Relaxed structures from a DFT study of Zr on Al's site next to a vacancy of Al in AlN (P63mc)

They can include metastable forms and reference structures, such as a clean host or a free molecule. Learned potentials proposed many of the starting structures, and made any amorphous part.

A periodic cell (Al148N150Zr, net moment 2 μB), relaxed in HSE06:
299
Lattice="15.5237 0 0 -7.7618 13.4439 0 0 0 14.9044" pbc="T T T"
Al 6.204 1.795 0.002
Al 9.302 1.798 0.009
Al 12.383 1.861 0.013
Al -1.555 4.494 0
Al 1.557 4.489 0.008
Al 4.656 4.477 0.002
Al 7.756 4.479 0.004
Al 10.854 4.498 0.007
Al 3.091 7.14 0.017
Al -3.106 7.17 0.002
Al -0.004 7.168 0.005
Al 6.208 7.158 0.009
Al 9.321 7.152 0.007
Al 1.535 9.85 0.024
Al 4.602 9.789 0.024
Al 7.802 9.795 0.013
Al -4.648 9.852 0
Al -1.557 9.858 0.005
Al -3.097 12.549 0.007
Al 3.016 12.536 0.024
Al -0.034 12.552 0.017
N 6.21 12.549 1.845
N -0.002 1.797 1.889
N 3.099 1.79 1.895
N 6.204 1.793 1.899
N 9.305 1.798 1.904
N 12.408 1.801 1.902
N -1.556 4.482 1.9
N 1.55 4.479 1.904
N 4.654 4.477 1.899
N 7.757 4.48 1.901
N 10.861 4.484 1.905
N -3.108 7.169 1.9
N -0.003 7.168 1.902
N 3.097 7.156 1.912
N 6.208 7.161 1.904
N 9.313 7.165 1.905
N 4.648 9.818 1.924
N 7.763 9.847 1.902
N -4.659 9.857 1.899
N -1.557 9.859 1.902
N 1.545 9.856 1.917
N -6.207 12.545 1.889
N -3.109 12.548 1.904
N -0.016 12.55 1.912
N 3.064 12.561 1.924
Al 4.645 11.645 2.426
Al 1.546 0.893 2.48
Al 4.652 0.897 2.486
Al 7.754 0.898 2.491
Al 10.856 0.901 2.496
Al 13.967 0.888 2.461
Al -0.005 3.584 2.488
Al 3.102 3.582 2.486
Al 6.206 3.584 2.488
Al 9.309 3.587 2.49
Al 12.415 3.59 2.493
Al -1.556 6.273 2.487
Al 1.545 6.268 2.495
Al 4.654 6.267 2.491
Al 7.761 6.269 2.49
Al 10.865 6.274 2.492
Al 3.094 8.949 2.505
Al -3.108 8.961 2.487
Al -0.008 8.959 2.492
Al 6.208 8.953 2.496
Al 9.316 8.958 2.493
Al -4.661 11.649 2.488
Al -1.562 11.649 2.495
Al 1.534 11.651 2.505
Al 7.752 11.653 2.461
N 1.547 0.894 4.38
N 4.654 0.897 4.383
N 7.758 0.898 4.386
N 10.865 0.9 4.393
N 13.969 0.893 4.366
N -0.003 3.582 4.385
N 3.103 3.583 4.383
N 6.207 3.584 4.385
N 9.311 3.586 4.386
N 12.417 3.586 4.387
N -1.555 6.273 4.383
N 1.547 6.271 4.389
N 4.656 6.271 4.386
N 7.761 6.272 4.386
N 10.865 6.274 4.387
N -3.107 8.962 4.383
N -0.007 8.959 4.387
N 3.098 8.958 4.398
N 6.211 8.96 4.393
N 9.313 8.962 4.387
N 1.544 11.65 4.398
N -4.663 11.651 4.385
N -1.558 11.65 4.389
N 4.655 11.651 4.354
N 7.757 11.652 4.366
Al -0.008 1.786 4.969
Al 3.1 1.791 4.967
Al 6.205 1.793 4.972
Al 9.31 1.794 4.971
Al 12.424 1.79 4.969
Al -1.554 4.482 4.969
Al 1.55 4.477 4.97
Al 4.655 4.479 4.972
Al 7.759 4.48 4.972
Al 10.864 4.481 4.971
Al -3.106 7.17 4.971
Al -0.004 7.168 4.973
Al 3.103 7.165 4.973
Al 6.208 7.167 4.971
Al 9.312 7.169 4.971
Al -4.658 9.859 4.969
Al -1.556 9.858 4.973
Al 1.545 9.855 4.972
Al 4.655 9.867 4.961
Al 7.761 9.865 4.969
Al -6.22 12.545 4.969
Al -3.11 12.549 4.97
Al -0.007 12.55 4.973
Al 3.11 12.543 4.961
Al 6.203 12.545 4.955
N -0.006 1.789 6.87
N 3.104 1.793 6.864
N 6.208 1.794 6.869
N 9.311 1.795 6.865
N 12.427 1.792 6.869
N -1.553 4.485 6.864
N 1.553 4.48 6.865
N 4.657 4.481 6.869
N 7.76 4.481 6.869
N 10.865 4.481 6.866
N -3.105 7.171 6.867
N -0.001 7.17 6.868
N 3.105 7.167 6.867
N 6.209 7.167 6.865
N 9.313 7.17 6.866
N -4.655 9.858 6.864
N -1.553 9.859 6.868
N 1.547 9.857 6.864
N 4.657 9.868 6.87
N 7.765 9.868 6.869
N -6.217 12.545 6.87
N -3.106 12.55 6.865
N 3.112 12.545 6.87
N 6.209 12.548 6.86
N -0.003 12.551 6.867
Al 1.552 0.897 7.449
Al 10.867 0.901 7.438
Al -0.002 3.586 7.447
Al 12.421 3.587 7.448
Al 3.101 8.963 7.439
Al 6.213 8.962 7.438
Al 9.316 8.964 7.448
Al 1.55 11.65 7.439
Al -4.658 11.651 7.447
Al 4.656 0.897 7.452
Al 7.761 0.898 7.454
Al 13.971 0.885 7.477
Al 3.104 3.585 7.452
Al 6.208 3.585 7.455
Al 9.313 3.586 7.453
Al -1.553 6.275 7.453
Al 1.551 6.273 7.451
Al 4.657 6.274 7.454
Al 7.761 6.274 7.453
Al 10.867 6.275 7.451
Al -3.105 8.963 7.453
Al -0.002 8.962 7.455
Al -1.554 11.652 7.451
Al 4.67 11.66 7.469
Al 7.751 11.659 7.477
N 1.559 0.901 9.342
N 4.66 0.898 9.349
N 10.866 0.905 9.33
N 0.002 3.595 9.34
N 3.107 3.588 9.349
N 9.314 3.587 9.35
N 12.42 3.594 9.342
N -1.551 6.278 9.349
N 1.553 6.278 9.347
N 7.763 6.274 9.35
N 10.869 6.276 9.347
N -3.101 8.963 9.349
N 3.099 8.964 9.333
N 6.216 8.959 9.33
N 9.322 8.96 9.342
N -4.648 11.649 9.34
N 1.55 11.647 9.333
N -1.549 11.651 9.347
N 7.765 0.897 9.353
N 13.971 0.887 9.384
N 6.21 3.586 9.352
N 4.659 6.277 9.353
N 0.001 8.964 9.352
N 4.674 11.662 9.39
N 7.753 11.657 9.384
Al 0.011 1.804 9.925
Al 3.109 1.796 9.936
Al 6.212 1.793 9.938
Al 9.318 1.794 9.935
Al 12.413 1.802 9.92
Al -1.55 4.485 9.931
Al 1.555 4.486 9.931
Al 4.658 4.484 9.938
Al 7.762 4.483 9.935
Al 10.867 4.485 9.931
Al -3.104 7.172 9.934
Al 0.001 7.172 9.935
Al 3.105 7.175 9.932
Al 6.212 7.173 9.935
Al 9.317 7.169 9.931
Al 7.767 9.85 9.92
Al -4.653 9.86 9.931
Al -1.551 9.86 9.935
Al 1.554 9.861 9.931
Al 4.66 9.86 9.889
Al -3.1 12.549 9.931
Al 0.004 12.546 9.932
Al -6.195 12.553 9.925
Al 3.107 12.551 9.889
Al 6.209 12.548 10.094
N 3.116 1.8 11.834
N 6.214 1.795 11.836
N 9.312 1.806 11.837
N 12.409 1.829 11.812
N 0.045 1.854 11.812
N -1.549 4.493 11.832
N 1.566 4.497 11.827
N 4.661 4.486 11.836
N 7.761 4.482 11.834
N 10.862 4.49 11.829
N -3.104 7.172 11.833
N 0 7.172 11.835
N 3.1 7.164 11.831
N 6.22 7.163 11.837
N 9.319 7.163 11.829
N 4.655 9.6 11.76
N 7.787 9.833 11.812
N -4.646 9.857 11.832
N -1.552 9.86 11.835
N 1.544 9.855 11.837
N -0.009 12.548 11.831
N -6.135 12.557 11.812
N -3.085 12.553 11.827
N 2.878 12.676 11.76
N 6.364 12.638 11.979
Al 14 0.99 12.349
Al 7.856 11.631 12.349
Al 1.558 0.901 12.404
Al 4.662 0.898 12.418
Al 7.765 0.897 12.422
Al 10.882 0.954 12.448
Al 0.015 3.618 12.418
Al 3.108 3.59 12.418
Al 6.21 3.586 12.42
Al 9.313 3.596 12.421
Al 12.418 3.612 12.417
Al -1.553 6.28 12.421
Al 1.55 6.274 12.423
Al 4.658 6.278 12.422
Al 7.77 6.268 12.421
Al 10.869 6.276 12.419
Al 6.266 8.948 12.448
Al 9.336 8.949 12.417
Al -3.1 8.96 12.421
Al -0.011 8.957 12.426
Al -4.621 11.649 12.418
Al -1.554 11.651 12.423
Al 3.051 8.937 12.461
Al 1.503 11.619 12.461
N 1.54 0.89 14.31
N 4.655 0.896 14.319
N 7.756 0.897 14.323
N 10.865 0.9 14.334
N 13.947 1.099 14.257
N 0.011 3.623 14.316
N 3.102 3.585 14.319
N 6.207 3.585 14.319
N 9.31 3.588 14.321
N 12.399 3.63 14.315
N -1.555 6.281 14.319
N 1.544 6.268 14.32
N 4.654 6.27 14.323
N 7.762 6.27 14.321
N 10.868 6.275 14.317
N 3.058 8.911 14.336
N 9.342 8.924 14.315
N -3.1 8.958 14.319
N -0.01 8.958 14.323
N 6.211 8.96 14.334
N 7.925 11.53 14.257
N -4.62 11.643 14.316
N -1.562 11.648 14.32
N 1.484 11.638 14.336
N 4.438 11.526 14.437
Zr 6.122 12.498 14.524
Al 0.015 1.842 14.899
Al 3.101 1.791 14.9
Al -6.159 12.537 14.899

A periodic cell (Al148N150Zr, charge -1, net moment 1 μB), relaxed in HSE06:
299
Lattice="15.5237 0 0 -7.7618 13.4439 0 0 0 14.9044" pbc="T T T"
Al 12.462 1.857 0
Al -1.54 4.497 0.007
Al 1.555 4.478 0.004
Al 4.657 4.477 0.002
Al 7.756 4.49 0.007
Al 6.223 7.146 0.014
Al -3.106 7.17 0.003
Al -0.009 7.151 0.009
Al 3.103 7.156 0.011
Al 9.316 7.171 0.003
Al 1.508 9.794 0.017
Al 4.704 9.778 0.038
Al -4.657 9.858 0.004
Al -1.564 9.852 0.002
Al 7.774 9.862 0.009
Al -6.186 12.548 0.002
Al -3.117 12.549 0.009
N 3.088 12.555 1.846
N 0.009 1.8 1.898
N 3.11 1.794 1.898
N 6.213 1.791 1.896
N 9.311 1.8 1.889
N 12.426 1.803 1.896
N -1.549 4.485 1.906
N 1.556 4.48 1.902
N 4.659 4.477 1.901
N 7.762 4.479 1.905
N 10.868 4.483 1.9
N -3.103 7.169 1.902
N -0.001 7.164 1.908
N 3.102 7.158 1.907
N 6.215 7.154 1.911
N 9.316 7.167 1.903
N 1.547 9.845 1.906
N 4.661 9.803 1.936
N -4.654 9.858 1.903
N -1.553 9.856 1.902
N 7.766 9.854 1.91
N -6.193 12.55 1.904
N -3.102 12.549 1.907
N -0.009 12.545 1.892
N 6.252 12.564 1.912
Al 4.663 11.649 2.388
Al 1.556 0.897 2.483
Al 4.659 0.897 2.485
Al 7.767 0.894 2.481
Al 10.869 0.887 2.455
Al 13.98 0.899 2.482
Al 0.003 3.584 2.487
Al 3.107 3.583 2.487
Al 6.211 3.582 2.486
Al 9.317 3.585 2.488
Al 12.421 3.587 2.49
Al -1.554 6.272 2.493
Al 1.551 6.267 2.492
Al 4.659 6.268 2.491
Al 7.767 6.268 2.494
Al 10.868 6.273 2.487
Al 3.102 8.95 2.503
Al 6.22 8.948 2.505
Al -3.105 8.961 2.488
Al -0.004 8.958 2.496
Al 9.317 8.961 2.487
Al -1.552 11.649 2.49
Al -4.653 11.651 2.49
Al 1.561 11.656 2.461
Al 7.774 11.653 2.49
N 4.656 11.651 4.334
N 1.555 0.898 4.381
N 4.658 0.897 4.383
N 7.765 0.894 4.382
N 10.867 0.895 4.362
N 13.971 0.902 4.382
N 0.001 3.586 4.384
N 3.105 3.584 4.385
N 6.209 3.583 4.384
N 9.315 3.582 4.386
N 12.419 3.586 4.386
N -1.553 6.274 4.389
N 1.551 6.271 4.388
N 4.657 6.27 4.387
N 7.765 6.27 4.389
N 10.867 6.273 4.384
N -3.104 8.961 4.384
N -0.002 8.961 4.39
N 3.098 8.958 4.398
N 6.216 8.956 4.398
N 9.319 8.959 4.384
N 7.769 11.649 4.386
N -4.654 11.65 4.386
N -1.55 11.651 4.387
N 1.552 11.651 4.367
Al 3.114 12.543 4.948
Al 6.2 12.542 4.948
Al -0.001 1.79 4.968
Al 3.104 1.791 4.972
Al 6.212 1.79 4.969
Al 9.323 1.785 4.969
Al 12.414 1.787 4.967
Al -1.552 4.478 4.971
Al 1.552 4.478 4.973
Al 4.657 4.479 4.973
Al 7.763 4.478 4.971
Al 10.867 4.481 4.97
Al -3.106 7.17 4.972
Al 0 7.168 4.974
Al 3.104 7.167 4.974
Al 6.21 7.167 4.975
Al 9.316 7.17 4.972
Al -4.657 9.859 4.971
Al -1.554 9.858 4.971
Al 1.551 9.867 4.972
Al 4.658 9.873 4.954
Al 7.767 9.859 4.97
Al -6.209 12.549 4.97
Al -3.104 12.549 4.97
Al 0.009 12.544 4.971
N 0 1.792 6.861
N 3.103 1.793 6.869
N 6.208 1.793 6.865
N 9.319 1.789 6.871
N 12.409 1.79 6.866
N -1.552 4.48 6.866
N 1.551 4.48 6.869
N 4.655 4.481 6.87
N 7.76 4.481 6.867
N 10.866 4.484 6.864
N -3.106 7.17 6.868
N 0 7.17 6.868
N 3.104 7.167 6.868
N 6.207 7.167 6.868
N 9.314 7.171 6.868
N -4.658 9.859 6.866
N -1.556 9.858 6.865
N 1.548 9.868 6.872
N 4.656 9.871 6.863
N 7.766 9.858 6.859
N -3.107 12.549 6.865
N 0.006 12.545 6.873
N 3.104 12.549 6.854
N 6.2 12.544 6.85
N -6.211 12.551 6.862
Al 13.969 0.89 7.449
Al 9.315 3.585 7.449
Al 12.417 3.582 7.449
Al 3.104 8.966 7.439
Al 6.211 8.968 7.439
Al -1.555 11.651 7.449
Al 7.754 11.654 7.449
Al 1.546 0.895 7.459
Al 4.654 0.897 7.455
Al 7.762 0.897 7.451
Al 10.868 0.881 7.48
Al -0.002 3.579 7.456
Al 3.102 3.584 7.458
Al 6.208 3.585 7.455
Al -1.554 6.272 7.453
Al 1.552 6.273 7.456
Al 4.656 6.275 7.458
Al 7.761 6.275 7.454
Al 10.865 6.274 7.455
Al -3.108 8.964 7.455
Al -0.003 8.965 7.45
Al 9.312 8.966 7.456
Al -4.663 11.654 7.454
Al 1.567 11.661 7.481
Al 4.65 11.666 7.478
N 7.752 0.902 9.344
N 13.968 0.903 9.327
N -0.001 3.585 9.35
N 9.311 3.595 9.341
N 12.416 3.594 9.342
N -1.556 6.275 9.347
N 7.76 6.279 9.349
N -0.009 8.96 9.344
N 3.099 8.961 9.33
N 6.214 8.965 9.331
N -1.564 11.649 9.34
N 7.761 11.644 9.329
N -4.663 11.651 9.346
N 1.547 0.896 9.354
N 4.652 0.899 9.351
N 10.864 0.885 9.387
N 3.103 3.586 9.354
N 6.205 3.589 9.351
N 1.551 6.275 9.352
N 4.655 6.278 9.355
N 10.864 6.277 9.351
N -3.109 8.962 9.35
N 9.314 8.962 9.351
N 1.56 11.659 9.388
N 4.639 11.666 9.381
Al 3.096 1.791 9.942
Al 6.202 1.796 9.939
Al 9.305 1.802 9.928
Al 12.432 1.795 9.927
Al -1.553 4.481 9.934
Al 1.548 4.48 9.939
Al 4.653 4.485 9.941
Al 7.758 4.488 9.933
Al 10.866 4.483 9.935
Al -3.107 7.171 9.936
Al -0.004 7.169 9.933
Al 3.102 7.177 9.937
Al 6.209 7.182 9.935
Al 9.312 7.175 9.938
Al -4.662 9.863 9.937
Al -1.558 9.861 9.934
Al 1.549 9.851 9.921
Al 4.659 9.875 9.893
Al 7.759 9.87 9.936
Al -6.227 12.543 9.948
Al -3.116 12.548 9.935
Al -0.015 12.553 9.927
Al -0.013 1.784 9.951
Al 6.212 12.55 10.004
Al 3.118 12.543 10.109
N 0.009 1.827 11.844
N 3.102 1.798 11.838
N 6.198 1.801 11.837
N 12.435 1.828 11.812
N 9.268 1.857 11.813
N -1.548 4.495 11.829
N 1.554 4.489 11.836
N 4.653 4.489 11.839
N 7.748 4.5 11.829
N 10.865 4.493 11.834
N -3.106 7.171 11.834
N -0.007 7.164 11.831
N 3.094 7.167 11.839
N 6.214 7.169 11.833
N 9.315 7.173 11.837
N 4.654 9.6 11.758
N 1.522 9.832 11.813
N -4.653 9.857 11.835
N -1.565 9.856 11.834
N 7.778 9.858 11.835
N -6.174 12.544 11.837
N -3.121 12.552 11.829
N -0.086 12.558 11.812
N 6.363 12.628 11.797
N 2.921 12.641 11.997
Al 10.847 0.994 12.347
Al 1.539 0.89 12.413
Al 4.649 0.897 12.418
Al 7.757 0.9 12.404
Al 13.971 0.864 12.408
Al 0 3.593 12.423
Al 3.101 3.586 12.42
Al 6.205 3.592 12.419
Al 9.3 3.619 12.419
Al 12.428 3.599 12.416
Al -1.556 6.275 12.421
Al 1.544 6.27 12.423
Al 4.657 6.283 12.422
Al 7.763 6.28 12.422
Al 10.866 6.28 12.422
Al -0.024 8.948 12.42
Al -3.112 8.96 12.423
Al 9.319 8.969 12.424
Al -1.593 11.649 12.421
Al 1.441 11.629 12.351
Al -4.659 11.651 12.424
Al 7.748 11.675 12.415
Al 3.048 8.954 12.45
Al 6.265 8.958 12.453
N 1.559 0.898 14.321
N 4.66 0.896 14.321
N 7.773 0.889 14.312
N 13.974 0.904 14.328
N 10.89 1.108 14.257
N 0.004 3.595 14.325
N 3.106 3.586 14.32
N 6.211 3.585 14.321
N 9.301 3.625 14.317
N 12.439 3.634 14.316
N -1.555 6.276 14.32
N 1.55 6.27 14.323
N 4.658 6.27 14.324
N 7.768 6.269 14.321
N 10.867 6.281 14.321
N -0.032 8.921 14.319
N 6.249 8.914 14.332
N -3.11 8.957 14.321
N 3.096 8.955 14.336
N 9.323 8.957 14.324
N 1.375 11.522 14.26
N -4.645 11.646 14.324
N -1.593 11.642 14.319
N 7.828 11.638 14.325
N 4.844 11.52 14.526
Zr 3.184 12.498 14.493
Al 0.005 1.795 14.899
Al 3.106 1.793 14.903
Al 6.213 1.79 14.9
Al 9.302 1.842 14.898
Al 10.87 4.492 14.903
Al -0.053 12.536 14.902
Al 6.294 12.538 14.895

A periodic cell (Al148N150Zr, charge -2), relaxed in HSE06:
299
Lattice="15.5237 0 0 -7.7618 13.4439 0 0 0 14.9044" pbc="T T T"
Al -0.003 1.791 0.005
Al 3.105 1.793 0.002
Al 6.214 1.79 0.007
Al 9.313 1.786 0.01
Al 12.414 1.787 0.005
Al -1.551 4.481 -0.001
Al 1.551 4.485 -0.001
Al 4.657 4.487 0.007
Al 7.761 4.481 0.008
Al 10.866 4.48 0.005
Al -3.103 7.171 0.001
Al 0.005 7.192 0.032
Al 6.203 7.173 0.01
Al 9.312 7.17 0.005
Al -4.657 9.86 -0.001
Al -1.531 9.852 0.032
Al 1.547 9.856 0.039
Al 4.646 9.859 -0.001
Al 7.755 9.858 0.005
Al -6.213 12.546 0.005
Al -3.102 12.545 -0.001
Al 3.099 12.538 -0.001
Al 6.202 12.544 0.006
N -0.003 1.789 1.899
N 3.101 1.791 1.896
N 6.209 1.793 1.898
N 9.312 1.789 1.904
N 12.416 1.788 1.896
N -1.555 4.471 1.889
N 1.55 4.471 1.891
N 4.657 4.481 1.898
N 7.761 4.481 1.904
N 10.863 4.479 1.9
N -3.113 7.165 1.893
N -0.001 7.184 1.939
N 3.102 7.162 1.872
N 6.205 7.171 1.904
N 9.31 7.169 1.9
N -4.667 9.862 1.889
N -1.541 9.852 1.939
N 1.538 9.851 1.929
N 4.657 9.867 1.875
N 7.757 9.859 1.896
N -6.214 12.547 1.899
N -0.009 12.55 1.872
N 3.112 12.544 1.875
N 6.21 12.548 1.898
N -3.115 12.551 1.891
Al 1.55 0.895 2.485
Al 4.657 0.897 2.483
Al 7.763 0.879 2.502
Al 10.862 0.874 2.501
Al 13.965 0.891 2.488
Al -0.001 3.583 2.485
Al 3.106 3.585 2.483
Al 6.206 3.583 2.491
Al 9.311 3.577 2.493
Al 12.415 3.576 2.485
Al -1.559 6.266 2.477
Al 1.567 6.273 2.475
Al 4.642 6.284 2.502
Al 7.753 6.276 2.493
Al 10.861 6.271 2.49
Al -3.115 8.961 2.477
Al 6.188 8.97 2.501
Al 9.304 8.965 2.485
Al 4.643 11.644 2.49
Al 7.754 11.649 2.488
Al -4.66 11.652 2.485
Al -1.546 11.665 2.475
Al 3.1 8.966 2.559
Al 1.553 11.646 2.559
Al 0.028 8.979 2.669
N 3.28 8.851 4.342
N 1.543 11.86 4.342
N 1.551 0.896 4.383
N 4.645 0.908 4.379
N 7.73 0.932 4.394
N 10.89 0.926 4.388
N 13.977 0.896 4.386
N 0 3.572 4.384
N 3.109 3.569 4.379
N 6.208 3.584 4.386
N 9.311 3.585 4.389
N 12.411 3.574 4.379
N -1.6 6.205 4.36
N 1.57 6.231 4.361
N 4.672 6.228 4.394
N 7.76 6.272 4.389
N 10.857 6.269 4.387
N -3.188 8.956 4.36
N 6.247 8.969 4.388
N 9.3 8.962 4.379
N -4.668 11.658 4.384
N -1.581 11.689 4.361
N 4.666 11.657 4.383
N 7.764 11.656 4.386
N -0.194 8.851 4.558
Al -0.02 7.06 4.894
Al -1.658 9.897 4.894
Al -0.001 1.785 4.971
Al 3.1 1.79 4.97
Al 6.2 1.8 4.973
Al 9.314 1.774 4.961
Al 12.421 1.789 4.972
Al -1.566 4.447 4.969
Al 1.562 4.463 4.966
Al 4.659 4.47 4.973
Al 7.758 4.48 4.968
Al 10.864 4.475 4.967
Al -3.104 7.171 4.952
Al 3.112 7.19 4.957
Al 6.193 7.179 4.961
Al 9.307 7.172 4.967
Al 4.631 9.843 4.959
Al -4.694 9.865 4.969
Al 7.759 9.862 4.972
Al 0.021 12.544 4.957
Al 3.077 12.533 4.959
Al 6.199 12.542 4.97
Al -6.217 12.551 4.971
Al -3.116 12.565 4.966
N 0.027 6.95 6.805
N -1.73 9.993 6.805
N 0.002 1.785 6.871
N 3.1 1.79 6.87
N 6.201 1.802 6.877
N 9.316 1.8 6.871
N 12.431 1.802 6.873
N -1.563 4.442 6.868
N 1.574 4.429 6.867
N 4.661 4.47 6.877
N 7.764 4.483 6.87
N 10.87 4.484 6.87
N -3.09 7.179 6.86
N 3.112 7.152 6.879
N 6.217 7.168 6.871
N 9.319 7.172 6.87
N -4.697 9.869 6.868
N 4.724 9.87 6.872
N 7.776 9.865 6.873
N -6.215 12.554 6.871
N -3.139 12.593 6.867
N -0.012 12.563 6.879
N 3.148 12.601 6.872
N 6.22 12.554 6.872
Zr 0.085 9.012 7.004
N 1.742 9.969 7.135
Al 7.76 0.906 7.449
Al -1.562 6.225 7.448
Al 4.665 6.268 7.449
Al 10.873 6.278 7.448
Al -3.151 8.979 7.448
Al 3.199 8.961 7.449
Al 1.598 11.734 7.449
Al 4.66 11.653 7.446
Al 1.552 0.896 7.456
Al 4.649 0.916 7.462
Al 10.88 0.916 7.451
Al 13.972 0.894 7.454
Al 0.004 3.573 7.452
Al 3.118 3.568 7.462
Al 6.214 3.588 7.458
Al 9.315 3.587 7.45
Al 12.414 3.576 7.461
Al 1.598 6.208 7.455
Al 7.764 6.274 7.45
Al 6.233 8.965 7.451
Al 9.304 8.963 7.461
Al -4.666 11.661 7.452
Al -1.587 11.724 7.455
Al 7.76 11.653 7.454
N -1.555 6.265 9.343
N 10.872 6.277 9.349
N -0.024 8.949 9.293
N -3.114 8.965 9.343
N 1.554 0.897 9.357
N 4.656 0.903 9.362
N 7.759 0.913 9.353
N 10.874 0.915 9.356
N 13.974 0.9 9.356
N 0.002 3.583 9.355
N 3.109 3.581 9.362
N 6.215 3.588 9.357
N 9.318 3.592 9.352
N 12.421 3.589 9.36
N 1.561 6.261 9.352
N 4.67 6.263 9.353
N 7.769 6.274 9.352
N 3.159 8.936 9.37
N 6.23 8.96 9.356
N 9.318 8.962 9.36
N -4.658 11.655 9.355
N -1.559 11.666 9.352
N 1.557 11.712 9.37
N 4.663 11.655 9.355
N 7.766 11.653 9.356
Al 1.558 9.862 9.801
Al 0.001 1.792 9.94
Al 3.105 1.793 9.947
Al 6.211 1.798 9.941
Al 9.317 1.797 9.936
Al 12.423 1.797 9.942
Al -1.549 4.482 9.942
Al 1.555 4.479 9.944
Al 4.662 4.481 9.941
Al 7.766 4.484 9.94
Al 10.869 4.485 9.938
Al -3.097 7.175 9.933
Al 0.003 7.184 9.905
Al 3.116 7.165 9.939
Al 6.214 7.17 9.936
Al 9.318 7.17 9.938
Al -4.655 9.862 9.942
Al -1.539 9.855 9.905
Al 4.672 9.859 9.941
Al 7.767 9.86 9.942
Al -6.21 12.549 9.94
Al 6.21 12.548 9.936
Al -3.105 12.551 9.944
Al 0.001 12.56 9.939
Al 3.112 12.561 9.941
N 0.001 1.793 11.837
N 3.104 1.792 11.842
N 6.209 1.796 11.838
N 9.315 1.797 11.834
N 12.422 1.796 11.839
N -1.55 4.485 11.84
N 1.553 4.479 11.84
N 4.66 4.48 11.838
N 7.764 4.483 11.838
N 10.867 4.484 11.837
N -3.101 7.173 11.835
N 0.001 7.171 11.815
N 3.106 7.162 11.838
N 6.213 7.169 11.834
N 9.317 7.169 11.837
N -4.653 9.859 11.84
N -1.551 9.86 11.815
N 1.552 9.859 11.768
N 4.667 9.862 11.837
N 7.767 9.86 11.839
N -6.209 12.549 11.837
N -3.106 12.549 11.84
N -0.007 12.553 11.838
N 3.113 12.555 11.837
N 6.215 12.551 11.833
Al 1.552 0.896 12.426
Al 4.66 0.897 12.425
Al 7.764 0.895 12.423
Al 10.866 0.896 12.423
Al 13.971 0.895 12.424
Al 0.001 3.585 12.424
Al 3.107 3.588 12.425
Al 6.211 3.586 12.427
Al 9.315 3.585 12.426
Al 12.42 3.587 12.424
Al -1.541 6.283 12.424
Al 1.548 6.28 12.421
Al 4.657 6.276 12.423
Al 7.762 6.275 12.426
Al 10.871 6.276 12.423
Al -3.091 8.968 12.424
Al 0.015 8.971 12.395
Al 3.092 8.972 12.394
Al 6.209 8.963 12.423
Al 9.316 8.963 12.424
Al -1.549 11.644 12.421
Al 1.554 11.636 12.394
Al -4.657 11.653 12.424
Al 4.659 11.653 12.419
Al 7.761 11.652 12.424
N 1.551 0.896 14.321
N 4.658 0.897 14.319
N 7.762 0.898 14.314
N 10.864 0.898 14.315
N 13.971 0.896 14.319
N 0 3.582 14.317
N 3.105 3.586 14.319
N 6.21 3.585 14.322
N 9.313 3.584 14.322
N 12.417 3.585 14.319
N -1.545 6.279 14.326
N 1.542 6.276 14.319
N 4.659 6.274 14.314
N 7.761 6.274 14.322
N 10.866 6.274 14.319
N -3.097 8.966 14.326
N 0.003 8.964 14.303
N 3.094 8.968 14.298
N 6.209 8.96 14.315
N 9.313 8.962 14.319
N -1.555 11.642 14.319
N 1.552 11.64 14.298
N -4.66 11.653 14.317
N 4.66 11.653 14.307
N 7.761 11.652 14.319
Al 3.102 7.181 14.901
Al 0.008 12.54 14.901
